Relaxed point defects in AgGaTeSe (I212121)

Each is one defect in a periodic cell, named by the atoms that it adds and removes. Nearby atoms may have rearranged, and its site needn't be the most stable one. Unless it was free, the lattice is the bulk crystal's, which may come from another functional.

One interstitial N atom (Ag12Ga12NSe12Te12, charge -2, atomic moments summing to 0.7 μB), loosely relaxed in r2SCAN+rVV10:
49
Lattice="-3.027 -9.4271 -5.7189 3.027 -9.4271 5.7189 -12.1082 0 0" pbc="T T T"
Ga -12.173 -10.946 -4.334
Ag -3.021 -7.895 -4.251
Ag -8.879 -7.716 -4.315
Te -4.789 -9.573 -3.021
Te -10.705 -9.32 -2.891
Te -1.503 -12.427 -2.678
Te -7.378 -6.166 -2.666
Te -1.539 -6.166 -2.724
Te -7.543 -12.378 -2.457
Ga -12.158 -14.208 -1.432
Ga -5.972 -7.984 -1.384
Ga -6.181 -14.252 -1.335
Ga -12.222 -7.854 -1.339
Ag -9.344 -4.652 -1.273
Ag -3.231 -4.444 -1.339
Ag -3.413 -10.911 -1.106
Ag -9.47 -10.867 -1.025
Ga -5.692 -2.011 -1.002
Se -1.469 -15.643 -0.068
Se -4.54 -13.051 -0.002
Se -10.594 -13.009 -0.004
Se -7.559 -9.271 -0.004
Se -1.522 -9.271 -0.002
Se -10.593 -6.591 -0.004
Se -4.541 -6.635 -0.002
N -4.541 -3.236 -0.002
Se -7.783 -2.934 0.041
Se -1.297 -2.934 -0.045
Se -10.595 -0.13 -0.001
Se -4.538 -0.056 -0.003
Se -7.612 -15.642 0.065
Ag 0.389 -10.869 1.019
Ga -3.389 -2.012 0.997
Ag -5.668 -10.912 1.1
Ga -2.899 -14.252 1.333
Ga -8.966 -7.853 1.333
Ag 0.266 -4.655 1.267
Ag -5.85 -4.444 1.335
Ga -9.031 -14.207 1.428
Ga -3.107 -7.982 1.379
Te -1.536 -12.378 2.453
Te -7.58 -12.424 2.675
Te -7.543 -6.166 2.72
Te -1.703 -6.162 2.66
Te -10.485 -9.318 2.885
Te -4.292 -9.571 3.016
Ag -6.058 -7.894 4.247
Ga -9.017 -10.944 4.33
Ag -0.202 -7.712 4.308

One interstitial N atom (Ag12Ga12NSe12Te12, atomic moments summing to 0.7 μB), loosely relaxed in r2SCAN+rVV10:
49
Lattice="-3.027 -9.4271 -5.7189 3.027 -9.4271 5.7189 -12.1082 0 0" pbc="T T T"
Ag -2.908 -7.979 -4.495
Ag -8.849 -7.84 -4.541
Ga -12.063 -11.084 -4.288
Ga -6.006 -11.068 -4.333
Te -10.639 -9.331 -2.966
Te -4.631 -9.418 -2.859
Te -13.571 -6.299 -2.887
Te -7.503 -12.596 -2.837
Te -7.528 -6.227 -2.782
Te -13.383 -12.606 -2.632
Ag -8.717 -10.622 -1.478
Ga -6.074 -14.22 -1.369
Ga -12.116 -7.85 -1.387
Ag -3.135 -11.076 -1.276
Ga -6.011 -7.774 -1.349
Ag -2.969 -4.662 -1.264
Ag -9.337 -4.626 -1.338
Ga -11.98 -14.277 -1.122
Se -7.551 -15.618 -0.063
Se -1.673 -9.1 -0.123
Se -7.638 -2.988 -0.052
N -10.596 -13.534 -0.001
Se -4.537 -12.917 -0.003
Se -10.6 -11.711 -0.012
Se -10.591 -6.557 -0.004
Se -4.539 -6.397 0
Se -10.592 -0.42 0.002
Se -4.539 -0.385 -0.001
Se -1.528 -15.621 0.06
Se -7.399 -9.098 0.121
Se -1.44 -2.986 0.051
Ga -9.21 -14.274 1.118
Ag -5.939 -11.079 1.274
Ga -3.068 -7.778 1.345
Ag -6.109 -4.663 1.264
Ag 0.259 -4.631 1.332
Ga -3.003 -14.219 1.366
Ga -9.066 -7.849 1.383
Ag -0.352 -10.618 1.485
Te -7.807 -12.603 2.627
Te -1.575 -12.596 2.835
Te -1.55 -6.231 2.78
Te -4.449 -9.417 2.861
Te -7.617 -6.3 2.887
Te 1.567 -9.326 2.969
Ga -9.12 -11.084 4.29
Ga -3.073 -11.069 4.332
Ag -6.17 -7.977 4.495
Ag -0.23 -7.841 4.54

One interstitial Cu atom (Ag12CuGa12Se12Te12, charge +1), loosely relaxed in r2SCAN+rVV10:
49
Lattice="-3.027 -9.4271 -5.7189 3.027 -9.4271 5.7189 -12.1082 0 0" pbc="T T T"
Ag -2.782 -7.78 -4.577
Ag -8.904 -7.794 -4.517
Ga -12.034 -11.101 -4.374
Ga -6.008 -10.931 -4.397
Te -10.666 -9.368 -2.98
Te -4.546 -9.341 -2.987
Te -13.585 -12.545 -2.847
Te -7.504 -6.214 -2.797
Te -1.499 -6.216 -2.751
Te -7.505 -12.415 -2.733
Ga -12.163 -14.243 -1.476
Ga -6.151 -7.972 -1.461
Ga -12.171 -7.922 -1.403
Ga -6.12 -14.206 -1.32
Ag -3.225 -11.004 -1.269
Ag -9.278 -4.706 -1.176
Ag -9.517 -10.924 -1.079
Ag -3.381 -4.751 -1.136
Se -1.513 -15.593 -0.064
Se -7.614 -9.326 -0.076
Se -1.614 -2.907 -0.141
Se -7.611 -15.609 -0.035
Se -10.615 -13.009 -0.035
Se -4.523 -12.928 -0.025
Se -1.482 -9.368 -0.037
Se -4.547 -6.794 -0.018
Se -10.661 -6.611 0.001
Se -7.51 -3.074 0.024
Se -10.587 -0.37 -0.005
Se -4.612 -0.326 -0.033
Ag -5.875 -10.971 1.14
Ag -5.554 -4.686 1.139
Ag 0.262 -11.014 1.158
Ag 0.025 -4.635 1.157
Ga -2.955 -14.217 1.343
Ga -9.016 -7.871 1.301
Ga -9.055 -14.246 1.376
Ga -2.976 -8.078 1.356
Cu -2.811 -4.419 1.495
Te -7.578 -12.571 2.726
Te -1.546 -12.532 2.742
Te -7.567 -6.196 2.672
Te -1.615 -6.32 2.782
Te -10.493 -9.373 2.865
Te -4.519 -9.434 2.944
Ga -9.02 -11.025 4.226
Ga -3.092 -11.123 4.31
Ag -0.102 -7.93 4.536
Ag -6.33 -7.845 4.452

One interstitial Cu atom (Ag12CuGa12Se12Te12, charge -1), relaxed in r2SCAN+rVV10:
49
Lattice="-3.027 -9.4271 -5.7189 3.027 -9.4271 5.7189 -12.1082 0 0" pbc="T T T"
Ag -8.734 -7.946 -4.548
Ga -12.092 -10.937 -4.351
Ag -3.13 -7.967 -4.272
Te -4.992 -9.464 -3.012
Te -10.6 -9.355 -2.899
Te -1.499 -6.266 -2.767
Te -7.593 -6.179 -2.794
Te -1.454 -12.399 -2.712
Te -7.556 -12.276 -2.581
Ga -6.247 -14.102 -1.369
Ga -12.13 -7.907 -1.357
Ga -6.135 -7.889 -1.409
Ga -12.206 -14.162 -1.345
Ag -3.25 -10.637 -1.332
Ag -9.344 -4.612 -1.253
Ag -9.467 -10.888 -0.94
Cu -4.292 -4.489 -0.877
Ag -1.662 -4.523 -0.777
Se -4.456 -12.894 -0.224
Se -7.665 -2.889 -0.061
Se -4.539 -0.517 -0.054
Se -1.548 -15.588 -0.012
Se -10.591 -6.585 -0.002
Se -10.441 -0.012 0.005
Se -10.667 -12.943 0.115
Se -7.618 -9.231 0.062
Se -1.481 -9.236 0.065
Se -4.729 -6.561 0.059
Se -7.492 -15.526 0.151
Se -0.988 -2.415 0.503
Ga -3.558 -2.805 0.572
Ag -5.78 -11.04 1.023
Ga -3.093 -14.211 1.28
Ga -3.028 -7.81 1.299
Ag 0.273 -4.724 1.339
Ag 0.207 -10.979 1.371
Ga -9.057 -7.873 1.415
Ag -5.968 -4.401 1.361
Ga -9.038 -14.162 1.451
Te -7.631 -12.381 2.741
Te -1.702 -12.578 2.757
Te -4.571 -9.314 2.78
Te -1.683 -6.163 2.791
Te -7.666 -6.126 2.761
Te 1.53 -9.268 3.021
Ga -3.16 -10.939 4.245
Ga -8.959 -10.8 4.384
Ag -6.052 -7.591 4.406
Ag -0.397 -7.796 4.594

One interstitial Cu atom (Ag12CuGa12Se12Te12, atomic moments summing to 0.7 μB), relaxed in r2SCAN+rVV10:
49
Lattice="-3.027 -9.4271 -5.7189 3.027 -9.4271 5.7189 -12.1082 0 0" pbc="T T T"
Ag -8.782 -7.899 -4.487
Ga -12.096 -10.975 -4.342
Ag -3.156 -8.025 -4.302
Te -5.006 -9.48 -2.988
Te -10.617 -9.369 -2.913
Te -1.502 -6.323 -2.831
Te -7.585 -6.147 -2.768
Te -1.485 -12.397 -2.714
Te -7.573 -12.356 -2.608
Ga -12.203 -14.138 -1.357
Ga -6.181 -14.136 -1.361
Ga -12.138 -7.926 -1.364
Ga -6.12 -7.855 -1.416
Ag -3.286 -10.668 -1.296
Ag -9.357 -4.595 -1.235
Ag -9.415 -10.859 -0.971
Ag -1.596 -4.549 -0.889
Cu -4.247 -4.436 -0.864
Se -4.463 -12.881 -0.147
Se -4.592 -0.447 -0.064
Se -1.513 -15.552 0.026
Se -10.597 -6.591 -0.02
Se -4.623 -6.547 0.024
Se -7.647 -2.911 -0.046
Se -10.491 -0.093 0.007
Se -7.501 -15.535 0.117
Se -10.633 -12.919 0.072
Se -1.485 -9.256 0.061
Se -7.59 -9.204 0.052
Se -1.126 -2.489 0.468
Ga -3.623 -2.628 0.624
Ag -5.826 -11.031 1.07
Ga -3.052 -14.195 1.334
Ag 0.245 -10.967 1.326
Ga -2.98 -7.828 1.341
Ag 0.289 -4.728 1.319
Ag -5.922 -4.503 1.292
Ga -9.044 -14.181 1.42
Ga -9.056 -7.86 1.401
Te -1.665 -12.505 2.804
Te -7.669 -12.403 2.755
Te -4.597 -9.286 2.787
Te -1.623 -6.18 2.816
Te -7.661 -6.126 2.767
Te 1.52 -9.252 3.006
Ga -3.213 -10.915 4.252
Ga -9.022 -10.818 4.362
Ag -6.119 -7.624 4.447
Ag -0.307 -7.767 4.63

One interstitial S atom (Ag12Ga12SSe12Te12, charge -2), loosely relaxed in r2SCAN+rVV10:
49
Lattice="-3.027 -9.4271 -5.7189 3.027 -9.4271 5.7189 -12.1082 0 0" pbc="T T T"
Ag -8.798 -7.747 -4.354
Ga -12.236 -10.906 -4.311
Ag -3.054 -7.857 -4.337
Te -4.723 -9.571 -3.017
Te -10.688 -9.316 -2.91
Te -13.578 -6.242 -2.813
Te -1.523 -12.437 -2.667
Te -7.363 -6.195 -2.656
Te -7.442 -12.242 -2.269
Ag -2.927 -4.282 -1.754
Ga -6.175 -14.272 -1.356
Ga -12.196 -14.224 -1.409
Ga -6.006 -8.061 -1.353
Ga -12.166 -7.85 -1.332
Ag -9.286 -4.633 -1.285
Ga -5.824 -1.934 -1.156
Ag -3.406 -10.944 -1.063
Ag -9.565 -10.888 -1.003
Se -1.527 -15.662 -0.085
Se -1.255 -2.871 -0.103
Se -10.612 -13.055 0.024
Se -4.538 -13.101 -0.003
Se -7.627 -9.297 0.022
Se -1.464 -9.301 -0.036
Se -4.537 -6.794 -0.021
Se -10.6 -6.533 0.001
S -4.543 -3.532 0.03
Se -4.541 -0.161 -0.012
Se -10.591 -0.08 -0.005
Se -7.557 -15.663 0.069
Se -7.84 -2.869 0.071
Ag -5.674 -10.934 1.044
Ag 0.454 -10.86 1.027
Ga -3.246 -1.915 1.156
Ga -2.901 -14.27 1.345
Ga -3.082 -8.054 1.332
Ga -9.01 -7.831 1.324
Ag 0.191 -4.615 1.269
Ga -8.983 -14.223 1.403
Ag -6.202 -4.164 1.823
Te -1.607 -12.286 2.31
Te -1.719 -6.194 2.635
Te -7.547 -12.432 2.653
Te -7.586 -6.223 2.802
Te -10.482 -9.302 2.905
Te -4.343 -9.578 3
Ga -8.947 -10.91 4.301
Ag -6.02 -7.872 4.314
Ag -0.284 -7.745 4.332

One interstitial S atom (Ag12Ga12SSe12Te12), loosely relaxed in r2SCAN+rVV10:
49
Lattice="-3.027 -9.4271 -5.7189 3.027 -9.4271 5.7189 -12.1082 0 0" pbc="T T T"
Ag -2.897 -7.784 -4.498
Ag -8.956 -7.71 -4.549
Ga -5.966 -11.128 -4.372
Ga -12.024 -10.987 -4.389
Te -10.598 -9.363 -2.974
Te -4.637 -9.396 -2.995
Te -13.553 -12.477 -2.897
Te -7.4 -12.665 -2.834
Te -13.57 -6.214 -2.777
Te -7.567 -6.166 -2.81
Ga -6.288 -8.019 -1.531
Ga -12.202 -14.172 -1.41
Ag -9.23 -11.142 -1.394
Ga -12.175 -7.966 -1.441
Ag -3.311 -11.097 -1.306
Ag -3.369 -4.897 -1.15
Ag -9.404 -4.678 -1.198
Ga -5.959 -14.036 -1.115
Se -1.527 -9.427 -0.159
Se -1.528 -2.938 -0.172
Se -7.68 -9.377 -0.079
Se -4.838 -6.807 -0.082
Se -10.617 -6.701 -0.051
Se -7.613 -2.967 -0.093
Se -7.607 -15.461 -0.009
Se -1.568 -15.479 0.037
Se -10.648 -12.884 -0.031
Se -10.577 -0.255 -0.012
Se -4.648 -0.413 0.187
Se -4.603 -12.627 0.344
Ag -11.636 -4.459 0.766
Ga -3.023 -7.994 1.058
Ag -5.918 -4.654 1.095
Ag 0.165 -10.962 1.217
S -2.089 -5.966 1.239
Ga -9.027 -7.91 1.317
Ga -9.079 -14.129 1.377
Ga -2.978 -14.075 1.457
Ag -5.942 -10.58 1.489
Te -7.659 -6.192 2.72
Te -7.647 -12.44 2.77
Te -1.495 -12.496 2.882
Te -10.544 -9.323 2.892
Te -4.273 -9.11 3.051
Te -1.006 -5.886 3.394
Ga -3.054 -11.016 4.339
Ga -9.109 -10.944 4.321
Ag -6.297 -7.736 4.501
Ag -0.19 -8.127 4.671

One interstitial S atom (Ag12Ga12SSe12Te12, charge -1, atomic moments summing to 0.7 μB), relaxed in r2SCAN+rVV10:
49
Lattice="-3.027 -9.4271 -5.7189 3.027 -9.4271 5.7189 -12.1082 0 0" pbc="T T T"
Ga -6.233 -11.225 -4.534
Ag -3.015 -7.858 -4.381
Ga -12.204 -10.939 -4.31
Ag -8.837 -7.72 -4.33
Te -4.702 -9.524 -3.001
Te -10.678 -9.335 -2.908
Te -13.562 -6.25 -2.823
Te -1.514 -12.443 -2.677
Te -7.39 -6.163 -2.659
Te -7.523 -12.313 -2.38
Ag -3.011 -4.479 -1.565
Ga -6.166 -14.26 -1.36
Ga -12.203 -14.212 -1.397
Ga -6.02 -8.001 -1.366
Ga -12.168 -7.881 -1.336
Ag -9.332 -4.641 -1.263
Ag -3.4 -10.961 -1.099
Ag -9.525 -10.878 -0.987
Se -1.525 -15.646 -0.066
Se -1.292 -2.899 -0.068
Se -4.54 -13.073 -0.002
Se -10.609 -13.039 0.015
Se -7.583 -9.292 0.016
Se -1.5 -9.304 -0.035
Se -4.537 -6.726 -0.01
Se -10.597 -6.575 -0.003
S -4.546 -3.419 0.025
Se -7.808 -2.889 0.038
Se -10.598 -0.145 -0.004
Se -4.539 -0.095 -0.008
Se -7.562 -15.648 0.054
Ag 0.419 -10.864 1.013
Ag -5.682 -10.944 1.071
Ag 0.248 -4.627 1.242
Ga -3.051 -8.002 1.343
Ga -9.007 -7.863 1.326
Ga -2.912 -14.254 1.35
Ga -8.98 -14.206 1.391
Ag -6.134 -4.358 1.635
Te -1.528 -12.352 2.417
Te -1.687 -6.16 2.641
Te -7.554 -12.436 2.664
Te -7.608 -6.242 2.822
Te -10.494 -9.323 2.9
Te -4.361 -9.532 2.981
Ga -8.987 -10.946 4.302
Ag -0.243 -7.724 4.314
Ag -6.057 -7.882 4.365
Ga -2.839 -11.234 4.528
